Relaxed surfaces of ZrAuAl2 (P4/mmm)

Miller indices refer to the conventional cell with roughly a = 4.2 Å, c = 4.0 Å. A slab's termination, or an adsorbate's site, needn't be the most stable one. Unless it was free, the lattice is the bulk crystal's, which may come from another functional.

A (111) slab (6 Al, 3 Au and 3 Zr atoms), relaxed in RPBE:
12
Lattice="5.8372 0 0 2.7549 5.1463 0 0 0 19.8037" pbc="T T F"
Al 2.891 0.101 7.442
Al 1.453 2.501 7.442
Au 4.323 2.589 7.513
Zr 8.565 5.13 7.565
Au 1.541 0.923 9.902
Al 4.46 0.923 9.902
Al 2.919 3.496 9.902
Zr 5.837 3.496 9.902
Zr 3.109 1.862 12.239
Au 7.352 4.403 12.29
Al 6.029 1.745 12.362
Al 4.384 4.491 12.362

A (111) slab with CO added as an adsorbate (6 Al, 3 Au, 1 C, 1 O and 3 Zr atoms), relaxed in RPBE with the first 8 atoms held:
14
Lattice="5.8372 0 0 2.7549 5.1463 0 0 0 19.8037" pbc="T T F"
Al 2.891 0.101 6.192
Al 1.453 2.501 6.192
Au 4.323 2.589 6.263
Zr 8.565 5.13 6.315
Au 1.541 0.923 8.652
Al 4.46 0.923 8.652
Al 2.919 3.496 8.652
Zr 5.837 3.496 8.652
Zr 3.102 1.859 11.01
Au 7.33 4.391 11.023
Al 6.019 1.745 11.162
Al 4.377 4.488 11.16
C 3.258 1.927 13.272
O 3.334 1.96 14.426

A (111) slab with CO added as an adsorbate (6 Al, 3 Au, 1 C, 1 O and 3 Zr atoms), relaxed in RPBE with the first 8 atoms held:
14
Lattice="5.8372 0 0 2.7549 5.1463 0 0 0 19.8037" pbc="T T F"
Al 2.891 0.101 6.192
Al 1.453 2.501 6.192
Au 4.323 2.589 6.263
Zr 8.565 5.13 6.315
Au 1.541 0.923 8.652
Al 4.46 0.923 8.652
Al 2.919 3.496 8.652
Zr 5.837 3.496 8.652
Au 7.564 4.386 10.926
Al 6.033 1.711 10.953
Zr 3.123 1.788 11.121
Al 4.427 4.407 11.184
C 2.33 0.265 12.727
O 2.876 1.163 13.357

A (111) slab with CO2H added as an adsorbate (8 Al, 4 Au, 1 C, 1 H, 2 O and 4 Zr atoms), relaxed in r2SCAN with the first 8 atoms held:
20
Lattice="5.7704 0 0 2.7401 5.0783 0 0 0 22.1182" pbc="T T F"
Al 4.562 0.845 6.127
Au 1.466 0.875 6.133
Al 2.91 3.614 6.127
Zr 5.8 3.461 6.534
Zr 2.937 1.753 8.302
Au 7.378 4.402 8.687
Al 5.819 1.726 8.781
Al 4.283 4.302 8.781
Al 3.241 0.174 10.843
Al 1.694 2.769 10.857
Au 4.458 2.662 11.016
Zr 0.367 0.22 11.198
Au 2.2 1.252 13.088
Zr 6.059 3.63 13.315
Al 3.128 3.58 13.459
Al 4.732 0.993 13.642
O 4.354 3.526 14.828
C 5.093 2.382 14.964
H 1.134 2.098 15.615
O 6.263 2.828 15.606
